Relaxed surfaces of Zr5CTe3 (Pnma)

Miller indices refer to the conventional cell with roughly a = 20.4 Å, b = 3.7 Å, c = 13.0 Å. A slab's termination, or an adsorbate's site, needn't be the most stable one. Unless it was free, the lattice is the bulk crystal's, which may come from another functional.

A (100) slab (4 C, 12 Te and 20 Zr atoms), relaxed in r2SCAN:
36
Lattice="3.7171 0 0 0 12.7542 0 0 0 33.5687" pbc="T T F"
Te 2.788 1.932 7.495
Zr 0.929 12.476 7.997
Te 2.788 10.368 8.965
Zr 0.929 2.953 9.654
Te 0.929 5.89 10.117
Zr 2.788 0.43 10.169
C 2.788 2.528 11.036
Zr 2.788 8.129 10.953
Zr 0.929 10.881 11.264
Zr 2.788 4.518 11.997
C 0.929 8.869 12.195
Zr 0.929 1.776 12.285
Zr 0.929 6.808 13.099
Te 2.788 12.271 13.136
Zr 2.788 9.323 13.577
Te 0.929 4.002 14.266
Zr 2.788 6.128 15.457
Te 0.929 8.406 15.742
Te 2.788 4.348 17.827
Zr 0.929 6.626 18.112
Te 2.788 8.752 19.302
Zr 0.929 3.431 19.991
Te 0.929 0.483 20.433
Zr 2.788 5.946 20.47
Zr 2.788 10.978 21.283
C 2.788 3.885 21.374
Zr 0.929 8.237 21.572
Zr 2.788 1.873 22.305
C 0.929 10.226 22.532
Zr 0.929 4.625 22.616
Zr 0.929 12.325 23.4
Te 2.788 6.864 23.451
Zr 2.788 9.802 23.915
Te 0.929 2.386 24.604
Zr 2.788 0.278 25.571
Te 0.929 10.822 26.074

A (101) slab (4 C, 12 Te and 20 Zr atoms), relaxed in r2SCAN:
36
Lattice="3.7171 0 0 0 24.2407 0 0 0 24.1571" pbc="T T F"
C 0.929 16.069 7.464
Zr 2.788 17.496 7.602
Zr 2.788 14.703 7.956
Zr 2.788 4.384 8.131
Te 0.929 6.649 8.088
Te 0.929 2.181 8.71
Te 0.929 19.366 9.077
Te 0.929 13.274 9.795
Zr 0.929 16.356 9.79
Zr 0.929 4.688 10.426
Zr 2.788 7.266 10.396
Te 2.788 23.573 10.991
Zr 2.788 2.251 11.097
Zr 2.788 18.462 11.226
Te 2.788 10.071 11.346
Zr 0.929 21.268 11.392
Zr 2.788 14.679 11.613
C 0.929 6.574 11.676
Zr 0.929 12.163 12.544
C 2.788 20.268 12.481
Zr 2.788 5.574 12.765
Te 0.929 16.771 12.812
Zr 0.929 8.381 12.931
Zr 0.929 0.35 13.06
Te 0.929 3.269 13.166
Zr 2.788 22.154 13.731
Zr 0.929 19.576 13.761
Zr 2.788 10.486 14.368
Te 2.788 13.568 14.362
Te 2.788 7.476 15.08
Te 2.788 0.421 15.448
Zr 0.929 22.458 16.026
Te 2.788 20.194 16.069
Zr 0.929 12.139 16.202
Zr 0.929 9.346 16.555
C 2.788 10.773 16.693

A (211) slab (16 C, 48 Te and 80 Zr atoms), relaxed in r2SCAN:
144
Lattice="13.2848 0 0 2.0801 21.8148 0 0 0 29.4267" pbc="T T F"
Zr 7.621 13.156 7.808
Zr 14.279 13.797 8.222
Te 12.411 11.639 8.279
Te 7.503 10.413 8.367
Zr 4.731 11.751 8.447
C 2.777 12.686 8.475
Te 6.431 6.268 8.601
C 9.301 13.629 8.769
Zr 12.759 17.016 8.903
Te 10.289 21.346 8.855
Zr 11.299 14.362 9.103
Zr 1.849 10.918 9.343
Te 14.184 19.516 9.33
Zr 0.365 0.076 9.382
Zr 5.952 1.234 9.416
Te 5.796 14.589 9.379
Te 9.989 17.103 9.438
Zr 5.146 8.85 9.502
Te 3.204 0.492 9.684
Zr 12.557 2.721 9.951
Zr 9.658 11.832 9.98
Zr 10.746 0.311 10.062
Zr 4.144 5.855 10.164
Te 2.419 8.224 10.272
Zr 6.931 3.825 10.366
Zr 3.19 13.403 10.532
Te 14.656 15.596 10.457
Te 9.811 3.17 10.599
Te 1.568 4.396 10.559
Zr 8.497 14.633 10.587
Zr 11.618 19.302 10.785
Zr 6.58 12 10.871
Zr 13.246 12.804 10.999
Zr 4.121 2.989 11.122
C 12.657 0.877 11.179
Zr 8.112 0.911 11.542
C 6.099 1.949 11.496
C 1.898 11.708 11.496
Zr 3.919 10.634 11.67
Zr 11.777 16.126 11.662
Zr 1.457 1.637 11.832
Te 11.48 10.469 11.849
C 8.539 12.674 11.806
Te 6.653 9.222 11.959
Te 9.118 20.017 12.313
Zr 14.746 20.766 12.304
Zr 4.875 0.218 12.409
Te 5.733 5.344 12.498
Zr 0.996 9.827 12.535
Zr 10.568 13.385 12.519
Zr 4.091 7.774 12.7
Zr 11.493 1.655 12.908
Te 4.869 13.397 12.931
Te 9.067 16.051 13.046
Te 13.323 18.269 12.987
Zr 8.776 10.858 13.241
Te 4.269 20.891 13.179
Zr 2.979 4.699 13.343
Zr 11.817 20.921 13.418
Te 1.374 7.124 13.646
Zr 6.032 2.634 13.653
Zr 2.159 12.267 13.725
Te 13.257 14.287 13.675
Zr 7.684 13.479 13.824
Te 0.404 3.26 14.087
Te 8.836 2.014 14.229
Zr 10.653 18.191 14.226
Zr 5.635 10.848 14.263
C 13.803 21.6 14.278
Zr 3.103 1.811 14.456
Zr 12.251 11.608 14.487
C 5.084 0.741 14.679
C 14.205 10.566 14.747
Zr 9.119 21.514 14.94
Zr 2.902 9.495 14.97
C 7.566 11.521 15.149
Zr 0.37 0.458 15.164
Te 10.453 9.292 15.198
Zr 10.716 14.93 15.201
Te 5.6 8.047 15.339
Zr 13.686 19.642 15.602
Zr 5.926 20.854 15.702
Te 4.631 4.183 15.781
Zr 13.257 8.673 15.773
Te 8.112 18.834 15.752
Zr 9.553 12.2 16.009
Zr 3.026 6.607 16.084
Zr 10.513 0.448 16.185
Te 3.816 12.23 16.247
Te 8.046 14.853 16.44
Te 12.302 17.071 16.381
Zr 7.796 9.651 16.519
Te 3.216 19.724 16.496
Zr 1.913 3.533 16.727
Zr 5.009 1.479 16.892
Te 13.556 5.963 16.929
Zr 10.801 19.736 16.908
Zr 1.129 11.089 17.018
Zr 6.623 12.355 17.123
Te 12.252 13.104 17.114
Te 12.637 2.085 17.468
Te 7.809 0.838 17.578
Zr 4.547 9.669 17.594
C 12.831 20.447 17.621
Zr 2.086 0.672 17.757
Zr 9.592 16.996 17.764
C 13.19 9.358 17.93
Zr 11.177 10.396 17.885
C 6.187 21.413 17.931
C 6.632 10.43 18.248
Zr 1.883 8.318 18.305
Zr 8.123 20.318 18.428
Zr 9.751 13.819 18.642
Zr 14.79 21.121 18.555
Te 9.478 8.137 18.828
Zr 12.872 18.488 18.839
Te 4.436 6.911 18.868
Zr 4.895 19.719 18.894
Te 6.713 17.525 18.97
Zr 12.358 7.481 19.061
Te 3.585 3.083 19.155
Zr 1.86 5.452 19.263
Zr 8.543 10.995 19.365
Zr 11.711 21.289 19.447
Zr 6.732 8.586 19.476
Te 2.8 10.815 19.743
Zr 0.859 2.456 19.924
Zr 13.337 10.073 20.011
Zr 5.639 11.23 20.045
Te 11.38 16.018 19.988
Te 2.289 18.533 20.048
Zr 4.155 0.389 20.084
Te 7.185 13.606 20.097
Zr 10.071 18.76 20.323
Zr 8.61 16.105 20.524
Te 11.081 11.776 20.571
C 12.069 19.492 20.658
Te 12.858 5.038 20.826
C 5.308 20.436 20.952
Zr 3.354 21.37 20.979
Te 11.786 0.893 21.059
Te 8.958 21.483 21.147
Zr 7.09 19.324 21.205
Zr 13.749 19.966 21.618

A (213) slab (16 C, 48 Te and 80 Zr atoms), relaxed in r2SCAN:
144
Lattice="16.9417 0 0 4.8934 21.3604 0 0 0 25.8042" pbc="T T F"
Te 18.056 16.45 7.279
Te 12.6 18.102 7.743
Zr 3.781 4.627 7.768
Zr 6.887 4.888 7.794
Te 1.61 2.334 8.03
Te 14.296 12.535 8.021
Zr 8.078 13.779 8.031
Te 9.668 3.945 8.177
Zr 15.423 17.635 8.238
Zr 16.422 14.444 8.416
Zr 10.351 15.969 8.405
Te 5.488 7.208 8.528
Te 18.61 9.848 8.509
Zr 11.174 13.216 8.5
Zr 13.311 15.324 8.457
C 5.569 3.504 8.6
Te 17.061 6.037 8.601
C 14.027 2.777 8.715
Te 5.767 15.344 8.719
Te 7.253 11.156 8.821
Zr 4.497 9.988 9.006
Zr 19.596 14.599 8.998
Zr 2.715 7.168 9.289
Zr 10.402 1.381 9.392
Zr 4.152 2.063 9.384
Te 16.618 20.012 9.389
Zr 15.888 3.4 9.456
C 17.897 13.296 9.462
Zr 7.447 2.602 9.65
Zr 12.441 3.764 9.609
C 9.442 14.226 9.597
Zr 13.473 0.968 9.674
Zr 13.712 20.131 9.77
Te 10.999 21.352 9.89
Zr 16.446 11.578 9.975
Zr 2.011 4.351 10.212
Zr 19.493 11.997 10.386
Zr 5.554 12.999 10.531
Zr 5.072 4.716 10.551
Te 15.635 16.123 10.604
Zr 12.819 17.255 10.666
Te 9.865 17.644 10.702
C 11.887 1.99 10.946
Te 11.771 11.594 10.852
Zr 13.996 13.607 10.874
Zr 7.918 15.345 10.902
Zr 8.852 12.504 10.988
Zr 11.052 14.748 11.08
Te 15.928 0.955 11.183
Te 16.006 8.948 11.204
C 3.556 3.089 11.336
Te 14.402 5.198 11.269
Zr 18.94 9.214 11.458
Zr 17.302 13.912 11.612
Zr 17.29 6.36 11.712
Zr 1.849 1.645 11.762
Te 4.785 10.342 11.77
Te 20.245 14.746 11.77
Te 3.345 6.617 12.04
C 15.571 12.405 11.972
Zr 11.186 0.146 12.146
Zr 8.125 0.717 12.069
C 7.059 13.542 12.129
Zr 10.255 2.907 12.24
Te 7.46 3.88 12.246
Zr 5.203 1.832 12.28
Zr 13.591 2.505 12.39
Te 14.253 19.198 12.442
Zr 11.292 19.569 12.387
Zr 14.029 10.761 12.516
Te 8.47 20.746 12.644
Zr 16.555 3.583 12.718
Zr 17.143 11.179 13.086
Te 13.18 15.376 13.16
Zr 2.727 4 13.288
Zr 3.166 12.256 13.414
Zr 10.358 16.553 13.417
Te 7.397 16.924 13.362
Zr 11.554 12.93 13.524
Te 9.297 10.882 13.558
Zr 6.502 11.855 13.564
C 9.697 1.22 13.675
Zr 8.631 14.044 13.736
Zr 5.571 14.616 13.658
C 1.186 2.356 13.832
Te 13.411 8.145 13.764
Te 13.454 0.015 14.034
Te 11.971 4.42 14.034
Zr 14.908 13.116 14.042
Zr 16.408 8.402 14.093
Zr 16.396 0.849 14.192
Zr 14.758 5.547 14.347
Te 2.355 9.564 14.535
C 13.201 11.672 14.469
Te 17.692 5.813 14.601
Te 17.771 13.807 14.622
Zr 5.705 0.013 14.724
Zr 7.905 2.257 14.816
Zr 2.76 1.155 14.93
C 4.87 12.771 14.859
Zr 13.732 20.777 14.903
Te 4.985 3.167 14.953
Te 11.785 18.478 15.103
Zr 8.831 18.867 15.138
Te 6.015 19.999 15.2
Zr 11.202 1.762 15.274
Zr 11.685 10.046 15.253
Zr 14.205 2.765 15.418
Zr 14.746 10.411 15.592
Zr 17.252 3.183 15.829
Te 10.651 14.77 15.915
Zr 7.938 15.991 16.034
Zr 3.284 13.794 16.13
C 7.315 0.535 16.207
Zr 4.316 10.997 16.195
Zr 9.31 12.16 16.154
C 15.802 1.465 16.342
Zr 17.81 11.362 16.348
Zr 12.604 12.698 16.42
Zr 6.355 13.381 16.412
Te 5.032 16.11 16.416
Zr 14.042 7.593 16.516
Zr 14.103 0.163 16.806
Zr 12.26 4.773 16.798
Te 9.504 3.606 16.983
C 19.671 11.984 17.089
Te 15.883 20.778 17.085
Te 16.637 8.725 17.204
C 11.187 11.258 17.204
Zr 5.582 1.546 17.304
Te 15.089 4.914 17.295
Te 11.269 7.554 17.276
Zr 8.339 20.798 17.347
Zr 0.335 0.318 17.389
Zr 11.299 20.153 17.399
Te 7.089 10.816 17.627
Zr 6.227 18.487 17.566
Zr 8.679 0.983 17.773
Te 2.461 2.226 17.783
Te 15.147 12.427 17.774
Zr 9.87 9.874 18.01
Zr 12.975 10.135 18.036
Te 9.05 18.02 18.062
Te 20.536 19.672 18.526

A (201) slab (8 C, 24 Te and 40 Zr atoms), relaxed in r2SCAN:
72
Lattice="3.7171 0 0 0 32.7967 0 0 0 33.9644" pbc="T T F"
Te 0.929 2.308 7.431
Zr 2.788 0.183 8.198
Zr 2.788 3.612 9.43
Te 2.788 6.602 9.401
Te 0.929 31.076 9.445
Zr 0.929 8.83 10.025
Zr 0.929 1.194 10.282
C 0.929 3.387 10.86
Te 2.788 10.841 11.068
Zr 2.788 22.109 11.369
Zr 0.929 5.507 11.49
C 0.929 20.72 11.741
Zr 2.788 31.892 11.696
Zr 2.788 7.963 12.141
Te 0.929 24.379 12.076
Zr 2.788 2.81 12.21
Te 2.788 29.06 12.444
Zr 2.788 19.614 12.676
Te 0.929 0.723 13.327
Zr 0.929 10.223 13.368
Zr 0.929 26.989 13.533
Te 2.788 5.349 13.813
Zr 0.929 21.811 13.81
Zr 0.929 30.653 14.108
C 2.788 9.006 14.161
Zr 2.788 24.305 14.411
Zr 0.929 7.633 14.636
Te 0.929 18.917 14.899
C 2.788 26.461 14.897
Zr 2.788 28.628 15.5
Te 0.929 12.21 15.572
Zr 2.788 20.87 16.107
Zr 2.788 9.952 16.157
Zr 0.929 26.239 16.337
Te 2.788 31.553 16.373
Te 0.929 23.272 16.485
Te 2.788 16.408 17.48
Te 0.929 8.126 17.592
Zr 2.788 13.44 17.627
Zr 0.929 29.727 17.807
Zr 0.929 18.81 17.858
Te 2.788 27.469 18.392
Zr 0.929 11.051 18.464
C 0.929 13.218 19.067
Te 2.788 20.762 19.065
Zr 2.788 32.046 19.328
Zr 0.929 15.375 19.553
C 0.929 30.674 19.803
Zr 2.788 9.026 19.856
Te 0.929 1.534 20.152
Zr 2.788 17.868 20.154
Zr 2.788 12.69 20.432
Te 2.788 6.16 20.637
Zr 2.788 29.456 20.597
Zr 0.929 20.066 21.289
Te 0.929 10.62 21.52
Zr 0.929 4.073 21.755
Zr 0.929 31.716 21.823
Te 2.788 15.3 21.888
C 2.788 18.959 22.224
Zr 0.929 7.787 22.269
Zr 2.788 1.376 22.474
Zr 0.929 17.571 22.595
Te 0.929 28.838 22.896
C 2.788 3.496 23.104
Zr 2.788 5.689 23.682
Zr 2.788 30.85 23.939
Zr 0.929 3.271 24.534
Te 2.788 8.604 24.519
Te 0.929 0.281 24.564
Zr 0.929 6.7 25.766
Te 2.788 4.574 26.533

A (013) slab (16 C, 48 Te and 80 Zr atoms), relaxed in r2SCAN:
144
Lattice="16.9417 0 0 0 20.6142 0 0 0 27.0817" pbc="T T F"
Te 1.43 4.042 7.896
Te 9.901 6.265 7.896
C 14.148 4.561 8.078
C 5.677 5.746 8.078
Te 4.526 13.336 8.364
Te 12.997 17.585 8.364
Te 16.094 11.636 8.522
Te 7.623 19.285 8.522
Zr 4.18 4.41 8.673
Zr 12.651 5.897 8.673
Zr 7.469 4.922 8.779
Zr 15.94 5.385 8.779
Zr 10.439 3.607 9.096
Zr 1.968 6.7 9.096
Zr 1.981 11.944 9.05
Zr 10.452 18.977 9.05
Zr 13.583 3.156 9.51
Zr 5.112 7.152 9.51
Te 11.694 0.938 9.586
Te 3.223 9.369 9.586
Te 6.072 2.482 9.721
Te 14.543 7.825 9.721
Zr 13.922 13.485 9.765
Zr 5.451 17.436 9.765
Zr 8.788 1.162 9.936
Zr 0.317 9.145 9.936
Zr 16.845 14.152 9.888
Zr 8.374 16.77 9.888
Zr 2.989 15.064 10.036
Zr 11.46 15.857 10.036
Te 9.279 13.951 10.208
Te 0.808 16.97 10.208
C 12.035 4.538 10.387
C 3.564 5.77 10.387
Zr 6.189 14.647 10.449
Zr 14.66 16.274 10.449
Te 15.942 3.587 11.072
Te 7.471 6.72 11.072
Zr 1.89 4.441 11.177
Zr 10.361 5.866 11.177
C 12.993 14.927 11.28
C 4.522 15.994 11.28
Te 13.437 11.287 11.547
Zr 16.376 11.677 11.547
Zr 7.905 19.244 11.547
Te 4.966 19.634 11.547
Zr 8.175 3.655 11.6
Zr 5.199 4.743 11.645
Zr 13.67 5.565 11.645
Zr 16.646 6.652 11.6
Te 2.229 12.867 11.696
Te 10.7 18.055 11.696
Zr 11.22 3.094 12.004
Zr 2.749 7.213 12.004
Zr 11.53 13.469 12.346
Zr 3.059 17.452 12.346
Zr 6.38 1.346 12.627
Zr 14.85 8.961 12.627
Zr 14.622 14.022 12.584
Zr 6.151 16.899 12.584
Te 3.57 2.521 12.674
Te 12.041 7.786 12.674
Zr 0.608 15.187 12.685
Zr 9.079 15.735 12.685
Te 9.334 0.961 12.766
Te 0.863 9.346 12.766
C 9.725 4.55 13.01
C 1.255 5.757 13.01
Te 6.834 13.86 13.216
Zr 3.891 14.801 13.172
Zr 12.362 16.12 13.172
Te 15.305 17.061 13.216
Te 13.5 3.553 13.866
Zr 16.443 4.494 13.91
Zr 7.972 5.813 13.91
Te 5.029 6.754 13.866
C 10.609 14.857 14.072
C 2.138 16.064 14.072
Te 11 11.268 14.316
Te 2.529 19.653 14.316
Zr 2.784 4.879 14.397
Zr 11.255 5.428 14.397
Te 16.764 12.828 14.407
Te 8.293 18.093 14.407
Zr 5.712 3.715 14.498
Zr 14.183 6.592 14.498
Zr 13.955 11.654 14.455
Zr 5.484 19.268 14.455
Zr 8.804 3.162 14.736
Zr 0.333 7.145 14.736
Zr 9.114 13.401 15.078
Zr 0.643 17.52 15.078
Te 1.163 2.56 15.386
Te 9.634 7.747 15.386
Zr 15.135 15.05 15.437
Zr 6.664 15.872 15.437
Te 6.897 0.98 15.535
Zr 3.958 1.37 15.535
Zr 12.429 8.937 15.535
Te 15.368 9.327 15.535
Zr 12.159 13.962 15.481
Zr 3.688 16.959 15.481
C 7.342 4.62 15.801
C 15.812 5.687 15.801
Zr 1.503 14.748 15.905
Zr 9.974 16.173 15.905
Te 4.392 13.894 16.01
Te 12.863 17.027 16.01
Zr 14.146 4.34 16.633
Zr 5.675 5.967 16.633
C 8.299 14.845 16.695
C 16.77 16.077 16.695
Te 11.055 3.644 16.873
Te 2.584 6.663 16.873
Zr 0.403 4.757 17.046
Zr 8.874 5.55 17.046
Zr 11.547 11.469 17.145
Zr 3.076 19.452 17.145
Zr 3.489 3.845 17.194
Zr 11.96 6.463 17.194
Zr 6.412 3.178 17.317
Zr 14.883 7.129 17.317
Te 14.263 12.789 17.361
Te 5.792 18.132 17.361
Te 8.64 11.245 17.495
Te 0.169 19.676 17.495
Zr 6.752 13.463 17.571
Zr 15.222 17.459 17.571
Zr 1.411 1.637 18.031
Zr 9.882 8.67 18.031
Zr 9.895 13.915 17.985
Zr 1.424 17.007 17.985
Zr 12.865 15.23 18.303
Zr 4.394 15.692 18.303
Zr 16.154 14.717 18.409
Zr 7.683 16.204 18.409
Te 4.24 1.329 18.56
Te 12.711 8.978 18.56
Te 15.808 3.029 18.718
Te 7.337 7.278 18.718
C 6.187 14.868 19.004
C 14.657 16.053 19.004
Te 1.963 14.349 19.185
Te 10.434 16.572 19.185

A (412) slab (16 C, 48 Te and 80 Zr atoms), relaxed in r2SCAN:
144
Lattice="14.7627 0 0 7.4875 24.289 0 0 0 26.6108" pbc="T T F"
Te 15.087 22.466 7.394
Te 10.052 23.937 7.368
Te 14.585 11.302 7.773
Zr 12.84 24.265 7.805
Te 6.394 5.069 8.235
Te 18.602 20.152 8.293
C 13.202 0.001 8.543
Zr 16.617 13.148 8.569
Te 1.136 3.434 8.813
C 18.238 11.813 8.898
Zr 11.729 11.487 9.025
Zr 13.527 13.793 9.038
Zr 5.301 10.67 9.105
Zr 20.375 22.274 9.051
Zr 0.353 0.547 9.158
Zr 3.803 4.602 9.212
Te 7.948 9.13 9.238
Zr 16.99 10.055 9.176
Zr 15.803 20.08 9.179
Zr 8.687 11.864 9.309
Zr 17.311 22.655 9.304
Zr 6.325 2.248 9.449
Zr 3.339 1.607 9.509
Zr 5.295 7.59 9.467
Te 12.438 16.535 9.455
Te 2.423 7.159 9.555
Zr 15.262 16.463 9.627
C 5.134 0.322 9.975
Zr 11.867 0.654 10.007
Zr 10.748 14.096 9.964
Te 9.029 1.198 10.113
Te 13.059 20.714 10.098
Te 8.214 22.031 10.196
Zr 11.08 22.904 10.185
Zr 14.475 23.34 10.238
C 10.278 11.99 10.716
Te 12.927 9.491 10.778
Zr 14.969 11.754 10.826
Te 6.51 13 10.756
C 19.05 22.849 10.776
Zr 18.301 12.065 11.108
Te 16.687 14.428 11.128
Te 16.962 18.258 11.218
C 16.717 10.37 11.414
Zr 18.595 20.712 11.445
Te 13.942 1.772 11.644
Te 4.871 3.459 11.621
Zr 9.998 9.911 11.603
Zr 13.998 18.317 11.627
Zr 3.814 9.039 11.694
Zr 1.953 3.028 11.803
Zr 15.474 8.427 11.805
Zr 6.729 10.178 11.843
Zr 13.714 14.956 11.773
Zr 15.507 20.974 11.948
Zr 12.095 12.29 11.977
Zr 3.474 6.003 12.094
Zr 20.889 23.108 12.114
Zr 9.056 24.262 12.138
Zr 4.651 0.543 12.188
Te 6.292 7.244 12.176
Te 15.331 5.533 12.311
Zr 17.547 23.321 12.417
Zr 8.967 12.566 12.502
C 10.83 22.912 12.532
Te 10.824 14.986 12.725
Te 11.22 18.929 12.875
Te 6.352 20.243 12.883
Zr 9.274 21.197 12.915
Zr 12.57 21.595 12.928
Te 14.7 23.799 13.171
C 8.468 10.411 13.277
C 17.314 21.183 13.334
Te 11.082 7.795 13.44
Zr 13.211 9.998 13.683
Zr 16.508 10.397 13.696
Te 4.667 11.351 13.728
Te 14.561 12.665 13.736
Te 14.958 16.608 13.886
C 14.951 8.682 14.079
Zr 16.814 19.028 14.109
Zr 8.234 8.273 14.194
Te 2.963 1.772 14.3
Te 12.002 0.061 14.434
Zr 13.643 6.762 14.423
Zr 14.82 1.302 14.517
Zr 16.726 7.332 14.473
Zr 4.893 8.486 14.497
Zr 13.687 19.304 14.634
Zr 10.275 10.62 14.663
Zr 1.578 4.277 14.808
Zr 12.067 16.638 14.838
Zr 19.053 21.416 14.767
Zr 10.307 23.167 14.806
Zr 7.205 22.555 14.917
Te 13.424 3.846 14.99
Te 4.352 5.533 14.967
Zr 11.783 13.277 14.984
Zr 15.783 21.683 15.008
Zr 7.186 10.882 15.166
C 9.065 21.224 15.197
Te 8.82 13.336 15.393
Te 9.095 17.166 15.483
Zr 7.481 19.529 15.503
C 6.731 8.745 15.835
Zr 10.813 19.84 15.785
Te 12.855 22.103 15.833
Te 19.271 18.594 15.855
C 15.504 19.604 15.895
Zr 11.307 8.253 16.373
Zr 14.701 8.69 16.426
Te 17.568 9.562 16.415
Te 9.265 6.107 16.498
Te 12.722 10.88 16.512
Zr 6.427 6.651 16.604
C 13.16 6.983 16.636
Zr 15.034 17.498 16.647
Zr 10.52 15.131 16.984
Te 1.109 0.146 17.056
Zr 14.955 5.698 17.102
Zr 20.486 24.004 17.143
Zr 11.969 5.057 17.162
Te 13.344 15.059 17.156
Zr 8.471 8.938 17.307
Zr 17.095 19.73 17.302
Zr 14.491 2.703 17.399
Zr 9.978 11.514 17.432
Zr 8.792 21.539 17.435
Te 17.833 22.464 17.373
Zr 3.179 6.758 17.453
Zr 20.48 20.924 17.506
Zr 5.406 9.32 17.56
Zr 12.254 17.801 17.573
Zr 14.053 20.107 17.585
C 7.543 19.781 17.713
Te 2.396 3.871 17.798
Zr 9.165 18.446 18.041
C 5.093 7.304 18.068
Te 7.18 11.442 18.318
Te 11.9 2.236 18.376
Zr 12.942 7.329 18.806
Te 11.197 20.292 18.838
Te 15.73 7.657 19.243
Te 10.695 9.128 19.217

A (311) slab (16 C, 48 Te and 80 Zr atoms), relaxed in r2SCAN:
144
Lattice="13.2848 0 0 3.1202 23.2285 0 0 0 28.0958" pbc="T T F"
Te 12.358 22.932 7.429
Te 2.92 21.098 7.674
Zr 1.398 0.172 8.034
Te 7.467 6.523 8.09
Zr 6.991 1.352 8.194
Te 4.237 0.629 8.344
Zr 8.712 13.491 8.295
Te 8.538 10.699 8.437
Te 13.435 11.897 8.533
Zr 2.037 14.003 8.645
Zr 5.766 12 8.716
Zr 11.772 0.344 8.752
C 3.792 12.9 8.821
Zr 13.588 2.755 8.917
Zr 13.72 20.812 9.171
Zr 6.188 8.962 9.327
C 10.393 13.823 9.319
Zr 7.958 3.823 9.469
Zr 2.889 11.01 9.463
Te 10.84 3.125 9.592
Zr 5.179 5.878 9.568
Te 2.597 4.361 9.763
Zr 12.385 14.505 9.824
C 0.414 0.788 9.904
Zr 13.69 17.385 9.895
Te 3.458 8.212 9.991
Te 6.834 14.656 10.021
Zr 5.158 2.906 10.112
Zr 10.702 11.849 10.245
Zr 9.136 0.796 10.287
C 7.128 1.824 10.345
Te 10.971 17.139 10.485
Zr 2.507 1.45 10.643
Te 11.189 21.253 10.648
Zr 3.552 21.943 10.726
Zr 4.175 13.331 10.979
Zr 9.017 23.222 11.015
Zr 7.619 11.898 11.149
Te 2.192 15.449 11.103
Te 15.484 19.342 11.052
Zr 9.55 14.527 11.263
Zr 14.264 12.599 11.397
Te 6.36 21.947 11.613
Zr 12.548 1.321 11.724
Zr 4.953 10.419 11.714
C 2.933 11.491 11.699
Te 6.772 5.043 11.802
Te 7.685 8.983 11.815
Te 12.509 10.205 11.882
Zr 13.911 21.95 11.862
C 9.58 12.411 12.174
Zr 12.723 19.118 12.168
Zr 5.127 7.43 12.335
Zr 2.031 9.478 12.459
Zr 7.074 2.198 12.579
Zr 4.021 4.284 12.557
Zr 12.755 15.853 12.578
C 15.909 22.491 12.806
Zr 11.602 13.022 12.992
Te 9.884 1.517 13.079
Te 1.447 2.739 13.104
Te 2.415 6.641 13.192
C 6.123 0.182 13.339
Zr 4.143 1.27 13.263
Zr 9.819 10.415 13.342
Te 5.877 12.983 13.352
Zr 11.194 22.341 13.455
Zr 15.806 20.373 13.836
Zr 4.554 23.034 13.777
Te 10.099 15.577 13.914
Te 10.193 19.563 13.86
Zr 3.189 11.724 13.983
Zr 8.016 21.575 14.113
Te 14.296 13.736 14.236
Te 14.39 17.722 14.182
Zr 6.651 10.265 14.319
Zr 8.683 12.926 14.26
Zr 13.295 10.957 14.64
Te 5.327 20.316 14.744
Zr 3.941 8.8 14.833
C 1.962 9.888 14.757
Zr 14.67 22.883 14.754
Te 5.669 3.429 14.904
Te 6.638 7.331 14.992
Te 11.485 8.553 15.017
Zr 12.887 20.276 15.104
C 8.581 10.808 15.289
Zr 4.063 5.786 15.539
Zr 14.295 7.872 15.517
Zr 11.734 17.446 15.518
Zr 6.054 0.592 15.636
Zr 2.957 2.64 15.761
Zr 11.767 14.181 15.928
C 14.91 20.887 15.922
Zr 10.579 11.349 16.234
Te 11.98 23.093 16.214
Te 0.4 1.087 16.281
Te 1.312 5.028 16.293
Zr 8.822 8.75 16.372
C 8.272 21.808 16.396
Zr 6.252 22.88 16.381
Te 4.844 11.351 16.483
Zr 10.226 20.699 16.699
Zr 14.939 18.772 16.833
Zr 3.586 21.4 16.947
Te 9.006 13.957 17.044
Te 9.013 17.849 16.992
Zr 2.188 10.077 17.08
Zr 7.03 19.967 17.117
Zr 7.653 11.356 17.37
Te 13.3 12.045 17.448
Zr 5.578 8.62 17.453
Te 13.519 16.16 17.611
C 14.241 8.247 17.751
Zr 12.233 9.274 17.809
Zr 13.788 21.45 17.851
Zr 2.926 7.164 17.984
Te 4.627 1.858 18.105
Te 4.371 18.643 18.075
C 7.671 9.283 18.192
Zr 10.8 15.914 18.2
Te 5.488 5.709 18.333
Zr 12.104 18.793 18.272
Zr 2.906 4.192 18.528
Te 10.529 6.946 18.504
Zr 13.412 6.247 18.627
Zr 8.316 22.289 18.633
Zr 1.896 1.109 18.769
C 14.097 19.475 18.777
Zr 10.77 12.486 18.925
Zr 7.782 7.315 19.179
Zr 9.598 9.726 19.344
C 7.412 20.399 19.275
Zr 5.439 21.298 19.38
Zr 9.168 19.296 19.451
Te 11.054 21.401 19.562
Te 15.951 22.599 19.659
Te 3.847 9.441 19.752
Zr 15.778 19.807 19.801
Zr 14.378 8.718 19.902
Te 0.618 3.547 20.006
Zr 6.686 9.898 20.062
Te 8.284 12.201 20.422
Te 12.132 10.366 20.667
